Relaxed structures from a DFT study of an O vacancy in amorphous Ga-Zn oxide (Ga:Zn = 2:1)

They can include metastable forms and reference structures, such as a clean host or a free molecule. Learned potentials proposed many of the starting structures, and made any amorphous part.

A periodic cell (Ga48O95Zn24, charge +2), relaxed in r2SCAN:
167
Lattice="12.6909 0 0 0 12.6909 0 0 0 12.6909" pbc="T T T"
Ga 10.438 1.977 0.115
Ga 3.979 10.303 0.105
O 3.895 2.36 0.195
Ga 10.412 11.497 0.168
O 11.602 0.419 0.251
O 3.258 6.097 0.275
O 5.48 9.304 0.293
O 8.292 9.859 0.354
Ga 7.689 0.675 0.549
Ga 5.558 3.016 0.498
Ga 7.486 5.519 0.623
O 7.333 7.339 0.603
Zn 0.892 10.363 0.578
Ga 8.994 8.18 0.694
O 1.138 4.145 0.824
O 3.737 11.992 0.77
Ga 2.244 2.675 0.882
O 2.752 9.151 0.985
O 8.897 1.908 1.114
O 12.32 8.878 1.346
O 11.494 5.773 1.521
O 11.338 2.67 1.612
O 1.603 1.2 1.818
Zn 5.916 8.124 1.826
Ga 12.31 4.152 1.885
Ga 0.128 7.146 1.852
O 10.095 10.809 1.863
O 7.181 12.253 1.939
Ga 3.184 5.647 2.031
Ga 8.143 10.636 2.157
Ga 2.981 0.003 2.328
O 6.049 3.1 2.319
O 0.557 11.431 2.252
Ga 12.571 0.482 2.419
O 8.047 5.385 2.356
O 9.606 8.144 2.412
O 3.259 3.864 2.495
O 1.737 6.644 2.611
Ga 11.112 9.213 2.734
O 4.497 7.019 2.763
Zn 2.866 8.307 2.807
Zn 9.731 2 2.86
O 4.362 1.031 3.014
O 6.869 9.412 2.955
O 10.793 0.436 3.094
Ga 7.295 4.037 3.301
Zn 5.988 0.013 3.359
Ga 4.499 2.834 3.39
O 0.004 4.192 3.641
Zn 8.98 6.676 3.592
O 12.012 7.575 3.676
O 2.784 11.539 3.725
O 8.494 2.841 4.042
Ga 1.065 10.765 3.975
O 8.614 10.954 4.043
O 1.702 9.02 4.146
Ga 10.302 11.705 4.139
O 0.433 1.009 4.197
O 11.597 10.32 4.179
Zn 5.169 6.285 4.444
O 9.983 5.334 4.534
Ga 12.633 2.691 4.64
Zn 11.779 5.74 4.555
Ga 7.646 9.466 4.645
O 6.591 4.978 4.721
O 5.039 2.914 5.114
Ga 0.598 7.887 5.059
O 8.409 7.866 5.07
O 5.62 12.352 5.223
Ga 9.461 3.805 5.313
O 3.526 5.449 5.433
Zn 3.772 11.518 5.386
O 10.935 2.647 5.464
O 0.646 6.143 5.649
Zn 1.399 0.437 5.804
O 0.923 11.189 5.835
O 1.201 3.094 5.898
Ga 1.893 4.827 5.898
O 10.465 12.267 5.941
O 5.309 7.291 6.133
Zn 4.856 1.355 6.167
Ga 6.46 3.776 6.217
O 6.662 9.874 6.182
O 3.632 9.85 6.312
Zn 11.786 10.354 6.311
O 3.197 0.429 6.515
Ga 10.9 1.223 6.629
O 8.375 4.078 6.747
Ga 9.163 8.015 6.747
O 0.134 8.67 6.729
O 9.803 9.724 6.728
Ga 5.134 8.976 6.774
Ga 6.421 11.637 6.754
Ga 4.34 5.977 7.01
O 6.479 2.093 7.122
O 10.529 6.813 7.145
O 8.017 12.384 7.137
O 12.685 1.069 7.223
Zn 1.905 10.051 7.223
Ga 9.549 11.372 7.518
O 5.571 4.736 7.567
O 2.06 4.45 7.732
Ga 0.951 2.861 7.824
Zn 9.06 5.472 7.861
Ga 7.907 1.405 8.028
O 9.773 1.539 8.051
O 8.106 7.264 8.137
Ga 11.933 7.657 8.052
O 5.188 11.631 8.115
O 11.53 11.235 8.166
O 3.316 6.709 8.348
Zn 3.18 0.396 8.497
O 12.056 3.417 8.593
Ga 0.095 12.515 8.626
O 5.324 8.694 8.657
O 2.051 1.911 8.919
O 1.707 11.705 8.871
Ga 1.89 5.728 8.991
O 0.223 6.439 9.013
O 2.181 9.222 8.953
Ga 6.689 7.573 9.277
O 9.155 11.074 9.337
Ga 5.929 4.394 9.361
Ga 3.64 8.255 9.364
Zn 10.991 2.104 9.528
Zn 11.682 5.014 9.543
O 7.544 3.567 9.649
O 11.123 8.421 9.587
O 7.349 0.795 9.677
O 9.738 5.457 9.715
Zn 10.893 10.366 9.832
Ga 5.077 11.451 9.92
O 12.069 0.593 10.128
O 5.903 6.103 10.063
Zn 9.46 7.518 10.117
O 4.739 3.313 10.22
O 4.275 0.419 10.262
Zn 2.812 2.953 10.339
Ga 1.922 10.497 10.367
Ga 8.124 12.036 10.442
Zn 5.841 1.731 10.454
O 2.076 4.818 10.594
O 7.693 8.354 10.613
Ga 8.906 4.058 10.708
O 3.791 10.456 10.899
O 6.587 11.065 10.926
O 3.671 7.614 11.04
O 10.045 2.631 11.136
O 11.885 4.864 11.509
O 1.196 9.185 11.531
Zn 4.694 5.981 11.648
Ga 0.374 0.549 11.662
Zn 12.019 8.534 11.714
O 11.27 10.415 11.71
O 1.656 1.883 11.828
O 1.439 11.757 11.802
Ga 6.915 9.467 11.857
Zn 3.31 0.545 11.972
Ga 0.968 5.186 11.985
O 10.228 7.505 12.141
O 8.905 12.42 12.113
O 6.451 1.64 12.349
Ga 2.367 7.801 12.331
O 8.984 4.925 12.371
Ga 10.664 5.737 12.538
O 0.701 6.917 12.599
O 5.967 4.744 12.677

A periodic cell (Ga48O95Zn24, charge +2), relaxed in HSE06:
167
Lattice="12.6909 0 0 0 12.6909 0 0 0 12.6909" pbc="T T T"
Ga 10.435 1.976 0.099
Ga 3.986 10.301 0.102
O 11.579 0.422 0.212
O 3.892 2.359 0.205
Ga 10.404 11.51 0.154
O 3.265 6.107 0.277
O 5.486 9.308 0.286
O 8.286 9.852 0.358
Ga 7.682 0.668 0.542
Ga 5.553 3.018 0.505
Ga 7.49 5.514 0.631
O 7.339 7.331 0.612
Zn 0.921 10.363 0.592
Ga 8.989 8.18 0.699
O 1.139 4.127 0.815
O 3.731 11.984 0.774
Ga 2.234 2.653 0.868
O 2.759 9.155 0.982
O 8.903 1.882 1.101
O 12.324 8.88 1.341
O 11.514 5.771 1.517
O 11.316 2.693 1.584
O 1.608 1.19 1.832
Ga 0.135 7.15 1.848
Zn 5.925 8.132 1.825
O 10.091 10.817 1.849
Ga 12.315 4.144 1.875
O 7.181 12.254 1.935
Ga 3.194 5.651 2.027
Ga 8.145 10.643 2.15
Ga 3.002 0.005 2.334
O 6.05 3.104 2.321
O 0.572 11.419 2.282
O 8.042 5.383 2.362
O 9.617 8.146 2.407
Ga 12.607 0.462 2.477
O 3.274 3.879 2.501
O 1.743 6.646 2.597
Ga 11.114 9.222 2.723
Zn 9.748 2.001 2.836
O 4.502 7.018 2.768
Zn 2.873 8.297 2.807
O 4.374 1.038 3.013
O 6.879 9.419 2.95
O 10.824 0.439 3.102
Ga 7.297 4.033 3.305
Zn 5.998 0.022 3.365
Ga 4.503 2.841 3.39
O 12.686 4.172 3.629
Zn 8.987 6.677 3.596
O 12.025 7.58 3.663
O 2.803 11.546 3.733
O 8.514 2.848 4.025
Ga 1.1 10.755 3.989
O 8.618 10.959 4.031
Ga 10.304 11.705 4.133
O 0.457 1.025 4.22
O 1.711 9.01 4.152
O 11.583 10.315 4.174
O 9.992 5.336 4.54
Zn 11.791 5.737 4.516
Zn 5.154 6.275 4.459
Ga 7.654 9.472 4.635
Ga 12.633 2.698 4.659
O 6.583 4.964 4.719
O 5.039 2.913 5.112
Ga 0.592 7.887 5.055
O 8.408 7.876 5.066
O 5.629 12.351 5.229
Ga 9.464 3.806 5.307
Zn 3.784 11.522 5.402
O 10.934 2.644 5.466
O 3.523 5.44 5.46
O 0.649 6.144 5.627
Zn 1.403 0.432 5.828
O 0.928 11.181 5.833
O 1.187 3.111 5.916
Ga 1.887 4.836 5.916
O 10.463 12.268 5.933
O 5.291 7.287 6.141
Zn 4.864 1.356 6.162
Ga 6.462 3.778 6.22
O 6.655 9.87 6.162
O 3.64 9.848 6.313
Zn 11.779 10.349 6.301
O 3.204 0.43 6.532
Ga 10.899 1.218 6.623
O 8.377 4.086 6.734
Ga 9.149 8.02 6.746
O 0.124 8.663 6.722
O 9.791 9.725 6.725
Ga 5.138 8.973 6.774
Ga 6.428 11.624 6.751
Ga 4.34 5.974 7.026
O 6.492 2.094 7.112
O 10.511 6.822 7.147
O 8.019 12.375 7.125
O 12.678 1.065 7.227
Zn 1.913 10.033 7.22
Ga 9.55 11.37 7.511
O 5.571 4.732 7.573
O 2.037 4.461 7.744
Ga 0.933 2.873 7.834
Zn 9.053 5.48 7.859
Ga 7.906 1.385 8.012
O 9.768 1.528 8.038
Ga 11.915 7.657 8.046
O 8.089 7.268 8.126
O 5.212 11.602 8.115
O 11.52 11.233 8.156
O 3.309 6.702 8.359
Zn 3.15 0.405 8.513
O 12.041 3.417 8.599
Ga 0.081 12.505 8.622
O 5.321 8.68 8.652
O 2.043 1.932 8.919
O 1.691 11.704 8.887
Ga 1.875 5.738 8.997
O 0.21 6.441 8.998
O 2.198 9.23 8.958
Ga 6.689 7.574 9.278
O 9.149 11.088 9.324
Ga 5.928 4.399 9.368
Ga 3.644 8.248 9.365
Zn 10.978 2.093 9.523
Zn 11.677 5.016 9.55
O 11.107 8.419 9.572
O 7.348 0.798 9.666
O 7.534 3.584 9.676
O 9.731 5.459 9.717
Zn 10.869 10.351 9.819
Ga 5.077 11.45 9.914
O 12.077 0.598 10.118
O 5.894 6.109 10.057
Zn 9.462 7.511 10.129
O 4.739 3.314 10.215
O 4.278 0.415 10.255
Zn 2.812 2.972 10.331
Ga 1.925 10.492 10.374
Ga 8.115 12.038 10.431
Zn 5.846 1.736 10.458
O 2.059 4.828 10.596
O 7.688 8.347 10.617
Ga 8.906 4.068 10.714
O 3.791 10.47 10.906
O 6.587 11.059 10.911
O 3.674 7.627 11.045
O 10.046 2.646 11.131
O 11.885 4.88 11.515
O 1.199 9.181 11.531
Ga 0.366 0.535 11.657
Zn 4.703 5.992 11.654
O 11.247 10.419 11.698
O 1.66 1.856 11.834
Zn 12.012 8.561 11.751
O 1.426 11.745 11.807
Ga 6.919 9.473 11.853
Zn 3.315 0.536 11.971
Ga 0.963 5.189 11.994
O 8.883 12.407 12.104
O 10.228 7.505 12.155
Ga 2.369 7.803 12.332
O 6.443 1.642 12.357
O 8.987 4.935 12.375
Ga 10.665 5.74 12.547
O 0.713 6.917 12.606
O 5.973 4.742 12.687

A periodic cell (Ga48O95Zn24, charge +2), relaxed in r2SCAN:
167
Lattice="12.6909 0 0 0 12.6909 0 0 0 12.6909" pbc="T T T"
Ga 10.45 2.008 0.111
O 3.852 2.39 0.121
Ga 4.01 10.305 0.069
Ga 10.393 11.508 0.132
O 11.582 0.434 0.215
O 5.508 9.304 0.237
O 3.261 6.109 0.273
O 8.294 9.866 0.307
Ga 5.524 3.025 0.443
Ga 7.683 0.695 0.522
O 7.34 7.343 0.544
Ga 7.478 5.523 0.579
Zn 0.98 10.412 0.598
Ga 8.995 8.191 0.655
O 3.73 11.989 0.731
O 1.101 4.166 0.847
Ga 2.211 2.694 0.859
O 2.779 9.17 0.966
O 8.892 1.935 1.081
O 12.338 8.873 1.363
O 11.48 5.798 1.515
O 11.35 2.687 1.623
O 1.605 1.202 1.787
Zn 5.934 8.126 1.783
O 10.088 10.803 1.825
Ga 0.115 7.131 1.923
O 7.184 12.261 1.909
Ga 12.288 4.195 1.972
Ga 3.171 5.649 2.025
Ga 8.14 10.639 2.124
O 0.547 11.454 2.23
Ga 2.989 0.012 2.291
O 6.016 3.118 2.261
O 8.002 5.393 2.317
Ga 12.565 0.515 2.406
O 9.612 8.138 2.371
O 3.242 3.861 2.468
O 1.753 6.665 2.636
O 4.511 7.026 2.731
Ga 11.104 9.215 2.732
Zn 9.722 2 2.836
Zn 2.908 8.321 2.775
O 6.885 9.4 2.919
O 4.378 1.032 2.953
O 10.777 0.433 3.057
Zn 5.988 0.004 3.334
Ga 7.272 4.03 3.255
Ga 4.487 2.829 3.351
Zn 8.979 6.657 3.527
O 12.67 4.285 3.717
O 11.998 7.598 3.709
O 2.788 11.554 3.688
Ga 1.067 10.788 3.947
O 8.45 2.813 3.993
O 8.607 10.946 4.013
O 1.727 9.049 4.084
Ga 10.286 11.714 4.113
O 0.408 1.061 4.168
O 11.585 10.339 4.154
O 9.959 5.268 4.422
Zn 5.161 6.281 4.412
Ga 12.599 2.744 4.629
Ga 7.668 9.439 4.62
O 6.539 4.941 4.675
Zn 11.582 5.934 4.991
O 8.397 7.819 5.022
Ga 0.666 7.898 5.008
O 4.994 2.873 5.085
O 5.595 12.337 5.187
Ga 9.42 3.781 5.265
O 10.896 2.637 5.442
O 3.507 5.433 5.398
Zn 3.737 11.506 5.367
O 0.676 6.19 5.697
Zn 1.365 0.466 5.771
O 0.914 11.219 5.79
O 1.178 3.086 5.903
Ga 1.872 4.816 5.872
O 10.438 12.257 5.918
O 5.293 7.273 6.105
O 6.639 9.855 6.129
Zn 4.817 1.321 6.154
Ga 6.394 3.725 6.16
O 3.611 9.838 6.292
Zn 11.774 10.338 6.259
O 3.159 0.413 6.496
Ga 10.881 1.212 6.603
O 8.29 3.987 6.665
Ga 9.212 7.908 6.685
O 0.226 8.724 6.677
Ga 5.116 8.961 6.732
O 9.752 9.676 6.666
Ga 6.402 11.612 6.706
O 10.716 6.841 6.83
Ga 4.316 5.961 6.976
O 6.419 2.053 7.114
O 8 12.348 7.111
O 12.661 1.063 7.212
Zn 1.879 10.032 7.2
O 5.555 4.72 7.531
Ga 9.533 11.316 7.481
O 2.068 4.449 7.718
Ga 0.949 2.862 7.823
Ga 11.979 7.665 7.94
Ga 7.889 1.369 7.955
O 9.748 1.554 8.014
Zn 8.628 5.202 8.077
O 8.125 7.152 8.072
O 11.509 11.194 8.116
O 5.182 11.635 8.078
O 3.323 6.705 8.332
Zn 3.137 0.387 8.473
O 12.057 3.42 8.588
O 5.334 8.696 8.619
Ga 0.052 12.483 8.589
O 1.673 11.691 8.848
O 2.056 1.922 8.919
O 2.187 9.218 8.947
Ga 1.89 5.731 8.976
O 0.236 6.466 8.967
Ga 6.708 7.571 9.215
Ga 5.885 4.409 9.339
Ga 3.651 8.251 9.344
O 9.154 11.096 9.312
O 11.034 8.417 9.363
Zn 10.973 2.104 9.492
O 7.646 3.84 9.478
Zn 11.696 5.048 9.489
O 7.382 0.883 9.667
O 9.776 5.478 9.68
Zn 10.873 10.302 9.791
Ga 5.059 11.427 9.875
O 5.867 6.131 10.013
O 12.034 0.578 10.087
Zn 9.495 7.5 10.064
O 4.241 0.39 10.236
O 4.759 3.285 10.194
Zn 2.801 2.966 10.348
Ga 1.91 10.491 10.347
Zn 5.782 1.662 10.43
Ga 8.123 12.076 10.401
O 7.717 8.357 10.54
O 2.075 4.833 10.593
Ga 8.96 4.093 10.712
O 3.787 10.444 10.87
O 6.589 11.081 10.867
O 3.655 7.621 11.027
O 10.039 2.635 11.117
O 11.887 4.888 11.472
Ga 0.34 0.563 11.619
Zn 4.692 6.015 11.635
O 1.19 9.22 11.558
O 11.239 10.412 11.671
O 1.601 1.912 11.808
Ga 6.938 9.476 11.788
O 1.453 11.799 11.764
Zn 3.234 0.524 11.933
Zn 12.028 8.597 11.943
Ga 0.957 5.193 11.993
O 10.251 7.532 12.107
O 8.887 12.432 12.084
O 6.434 1.647 12.314
Ga 2.358 7.808 12.328
O 9.006 4.953 12.361
Ga 10.694 5.766 12.522
O 5.976 4.742 12.599
O 0.706 6.925 12.625

A periodic cell (Ga48O95Zn24, charge +2), relaxed in HSE06:
167
Lattice="12.6909 0 0 0 12.6909 0 0 0 12.6909" pbc="T T T"
Ga 10.447 2.007 0.095
O 3.848 2.395 0.127
Ga 4.016 10.303 0.067
Ga 10.387 11.518 0.116
O 11.559 0.435 0.175
O 5.512 9.308 0.232
O 3.267 6.119 0.275
O 8.29 9.857 0.308
Ga 5.519 3.026 0.448
Ga 7.677 0.685 0.514
Ga 7.481 5.519 0.584
O 7.347 7.335 0.553
Zn 1.005 10.413 0.608
Ga 8.993 8.19 0.658
O 3.721 11.981 0.736
O 1.099 4.149 0.839
Ga 2.203 2.678 0.851
O 2.786 9.172 0.962
O 8.896 1.908 1.066
O 12.344 8.875 1.369
O 11.498 5.796 1.511
O 11.327 2.711 1.593
O 1.611 1.196 1.806
Zn 5.942 8.133 1.783
O 10.085 10.812 1.809
Ga 0.118 7.132 1.927
O 7.185 12.259 1.905
Ga 12.29 4.188 1.967
Ga 3.177 5.653 2.021
Ga 8.145 10.644 2.117
Ga 3.007 0.016 2.298
O 6.016 3.124 2.261
O 7.998 5.387 2.319
O 0.566 11.446 2.257
O 9.623 8.14 2.366
Ga 12.601 0.496 2.464
O 3.255 3.874 2.471
O 1.757 6.667 2.625
O 4.515 7.024 2.734
Ga 11.105 9.222 2.729
Zn 9.74 2.004 2.808
Zn 2.913 8.313 2.772
O 6.899 9.405 2.916
O 4.389 1.04 2.95
O 10.808 0.438 3.065
Zn 5.995 0.011 3.337
Ga 4.489 2.837 3.349
Ga 7.274 4.025 3.255
Zn 8.982 6.655 3.527
O 12.668 4.266 3.706
O 12.006 7.605 3.707
O 2.807 11.562 3.695
O 8.466 2.817 3.974
Ga 1.102 10.781 3.959
O 8.615 10.948 4.002
O 1.74 9.042 4.091
O 11.575 10.339 4.15
Ga 10.29 11.717 4.109
O 0.429 1.075 4.194
O 9.961 5.264 4.425
Zn 5.147 6.274 4.425
Ga 12.599 2.752 4.647
Ga 7.678 9.444 4.611
O 6.529 4.928 4.669
Zn 11.566 5.962 5.005
O 8.397 7.826 5.019
Ga 0.666 7.899 5.004
O 4.995 2.871 5.081
O 5.603 12.336 5.193
Ga 9.42 3.776 5.256
O 10.896 2.636 5.448
O 3.502 5.425 5.422
Zn 3.748 11.511 5.384
O 0.677 6.195 5.684
Zn 1.369 0.463 5.796
O 0.922 11.213 5.788
O 1.166 3.101 5.922
Ga 1.864 4.824 5.888
O 10.436 12.259 5.912
Zn 4.825 1.321 6.149
O 5.274 7.27 6.113
O 6.635 9.85 6.11
Ga 6.393 3.725 6.16
Zn 11.772 10.338 6.249
O 3.62 9.837 6.295
O 3.167 0.415 6.515
Ga 10.879 1.208 6.6
O 8.289 3.995 6.65
Ga 9.201 7.912 6.683
O 0.224 8.723 6.672
Ga 5.121 8.958 6.733
O 9.739 9.676 6.662
Ga 6.409 11.6 6.702
O 10.714 6.858 6.81
Ga 4.313 5.958 6.99
O 6.432 2.054 7.105
O 8.001 12.34 7.1
O 12.653 1.058 7.218
Zn 1.887 10.012 7.197
O 5.552 4.716 7.533
Ga 9.533 11.314 7.472
O 2.046 4.463 7.729
Ga 0.936 2.874 7.834
Ga 7.886 1.353 7.945
Ga 11.97 7.668 7.928
O 9.74 1.547 8.002
Zn 8.612 5.198 8.079
O 8.114 7.15 8.061
O 11.5 11.193 8.107
O 5.207 11.604 8.079
O 3.317 6.699 8.343
Zn 3.106 0.396 8.49
O 12.045 3.422 8.593
O 5.333 8.679 8.614
Ga 0.04 12.474 8.587
O 2.051 1.945 8.921
O 1.657 11.691 8.867
Ga 1.877 5.741 8.983
O 0.225 6.472 8.954
O 2.207 9.227 8.953
Ga 6.71 7.568 9.215
Ga 5.884 4.412 9.341
Ga 3.656 8.243 9.347
O 11.008 8.415 9.332
O 9.147 11.108 9.298
Zn 10.963 2.096 9.486
O 7.645 3.866 9.488
Zn 11.695 5.051 9.495
O 7.377 0.879 9.656
O 9.774 5.482 9.679
Zn 10.85 10.29 9.779
Ga 5.058 11.424 9.869
O 5.858 6.133 10.005
O 12.042 0.583 10.078
Zn 9.496 7.492 10.076
O 4.241 0.383 10.23
O 4.764 3.285 10.189
Zn 2.803 2.984 10.347
Zn 5.779 1.658 10.438
Ga 1.913 10.486 10.354
Ga 8.113 12.074 10.389
O 7.71 8.348 10.544
O 2.057 4.843 10.597
Ga 8.963 4.106 10.714
O 3.787 10.456 10.877
O 6.588 11.07 10.852
O 3.658 7.632 11.033
O 10.036 2.65 11.11
O 11.886 4.904 11.476
Ga 0.333 0.551 11.615
Zn 4.7 6.024 11.642
O 1.193 9.215 11.559
O 11.218 10.408 11.659
O 1.606 1.885 11.815
Ga 6.941 9.479 11.786
O 1.441 11.787 11.771
Zn 3.23 0.514 11.932
Ga 0.951 5.197 12.003
Zn 12.029 8.616 11.974
O 10.251 7.531 12.118
O 8.865 12.416 12.072
O 6.427 1.646 12.323
Ga 2.36 7.808 12.329
O 9.008 4.963 12.361
Ga 10.696 5.77 12.531
O 5.982 4.739 12.606
O 0.714 6.926 12.632

A periodic cell (Ga48O95Zn24, charge +2), relaxed in r2SCAN:
167
Lattice="12.6909 0 0 0 12.6909 0 0 0 12.6909" pbc="T T T"
Ga 4.008 10.315 0.129
Ga 10.033 11.081 0.118
Ga 10.489 1.986 0.164
O 3.941 2.361 0.241
O 3.233 6.07 0.266
O 5.563 9.38 0.334
O 8.411 9.849 0.298
O 11.807 0.625 0.37
Ga 5.598 3.02 0.511
Zn 0.766 10.416 0.528
Ga 7.697 0.653 0.551
Ga 7.492 5.53 0.629
O 7.341 7.36 0.607
Ga 9.023 8.122 0.73
O 1.138 4.14 0.839
O 3.772 12.007 0.782
Ga 2.282 2.694 0.897
O 2.821 9.132 0.992
O 8.914 1.854 1.115
O 12.301 8.897 1.381
O 11.521 5.818 1.538
O 11.191 2.85 1.677
O 1.641 1.217 1.813
Zn 5.919 8.136 1.837
Ga 12.33 4.195 1.926
Ga 0.144 7.178 1.85
O 10.04 10.783 1.936
O 7.168 12.226 1.941
Ga 3.196 5.666 2.037
O 0.569 11.432 2.242
Ga 2.991 0.017 2.331
Ga 12.542 0.476 2.305
O 6.072 3.105 2.332
Ga 8.133 10.648 2.275
O 8.041 5.407 2.368
O 9.608 8.123 2.449
O 3.274 3.888 2.51
O 1.748 6.669 2.609
O 4.512 7.028 2.764
Zn 2.872 8.335 2.813
Ga 11.122 9.179 2.805
Zn 9.721 2.022 2.873
O 4.371 1.043 3.039
O 6.907 9.389 2.995
O 10.784 0.45 3.096
Ga 7.303 4.052 3.319
Zn 5.987 0.029 3.367
Ga 4.512 2.848 3.392
Zn 8.974 6.665 3.633
O 0.056 4.222 3.676
O 12.025 7.59 3.714
O 2.809 11.533 3.714
Ga 1.077 10.787 3.963
O 0.432 1.004 4.146
O 8.486 2.849 4.07
O 8.604 10.986 4.132
O 1.712 9.037 4.155
O 11.591 10.337 4.204
Ga 10.315 11.737 4.161
Zn 5.171 6.294 4.453
Ga 12.647 2.68 4.616
O 10.001 5.335 4.555
Zn 11.796 5.752 4.588
O 6.609 5.004 4.736
Ga 7.668 9.465 4.709
O 5.054 2.937 5.116
Ga 0.623 7.906 5.085
O 8.434 7.867 5.111
O 5.633 12.355 5.231
Ga 9.479 3.802 5.327
O 3.533 5.458 5.436
Zn 3.774 11.525 5.386
O 10.955 2.652 5.47
O 0.665 6.162 5.676
Zn 1.403 0.457 5.769
O 0.94 11.206 5.827
O 1.211 3.087 5.892
Ga 1.899 4.823 5.887
O 10.482 12.28 5.971
O 5.311 7.302 6.143
Zn 4.862 1.369 6.152
Ga 6.474 3.789 6.221
O 6.665 9.882 6.221
O 3.636 9.865 6.329
Zn 11.815 10.379 6.326
O 3.203 0.444 6.494
Ga 10.924 1.241 6.65
O 8.391 4.077 6.761
Ga 9.195 8.014 6.784
O 0.155 8.689 6.755
Ga 5.131 8.983 6.793
O 9.827 9.726 6.761
Ga 6.426 11.654 6.769
Ga 4.344 5.981 7.016
O 6.491 2.101 7.116
O 0.017 1.075 7.228
O 10.557 6.813 7.178
O 8.026 12.388 7.169
Zn 1.918 10.085 7.25
Ga 9.57 11.383 7.529
O 5.582 4.744 7.573
O 2.07 4.455 7.726
Ga 0.967 2.86 7.817
Zn 9.079 5.454 7.889
Ga 7.925 1.433 8.023
O 9.791 1.553 8.069
Ga 11.965 7.661 8.069
O 5.181 11.653 8.123
O 8.13 7.252 8.161
O 11.57 11.251 8.19
O 3.329 6.715 8.361
Zn 3.212 0.401 8.479
O 12.076 3.413 8.605
O 5.335 8.699 8.674
Ga 0.134 12.544 8.65
O 2.078 1.912 8.904
O 1.742 11.709 8.862
Ga 1.905 5.725 8.994
O 0.244 6.447 9.043
O 2.194 9.231 8.98
Ga 6.697 7.566 9.281
Ga 5.948 4.398 9.365
Ga 3.651 8.258 9.384
O 9.194 11.082 9.352
Zn 11.01 2.106 9.56
O 7.57 3.585 9.649
Zn 11.712 5.005 9.564
O 11.155 8.421 9.62
O 7.356 0.827 9.672
O 9.766 5.447 9.736
Zn 10.942 10.384 9.84
Ga 5.079 11.453 9.928
O 5.906 6.104 10.071
Zn 9.479 7.493 10.128
O 12.109 0.613 10.156
O 4.754 3.327 10.232
O 4.295 0.425 10.273
Zn 2.824 2.953 10.337
Ga 1.947 10.524 10.385
Ga 8.117 12.056 10.4
Zn 5.843 1.739 10.464
O 2.103 4.827 10.599
O 7.714 8.341 10.612
Ga 8.928 4.045 10.73
O 3.813 10.457 10.922
O 6.609 11.053 10.896
O 3.7 7.629 11.066
O 10.065 2.626 11.171
O 11.923 4.869 11.527
Zn 4.676 5.953 11.641
Zn 12.058 8.464 11.626
O 1.204 9.217 11.552
Ga 0.421 0.616 11.697
O 11.285 10.387 11.745
O 1.743 1.923 11.813
Ga 6.95 9.466 11.839
O 1.449 11.786 11.794
Zn 3.355 0.567 11.995
Ga 1.012 5.198 12.008
O 8.884 12.382 12.092
O 10.243 7.482 12.152
Ga 2.384 7.827 12.344
O 6.473 1.639 12.351
O 8.992 4.933 12.386
Ga 10.689 5.713 12.56
O 0.711 6.944 12.586
O 5.978 4.755 12.686
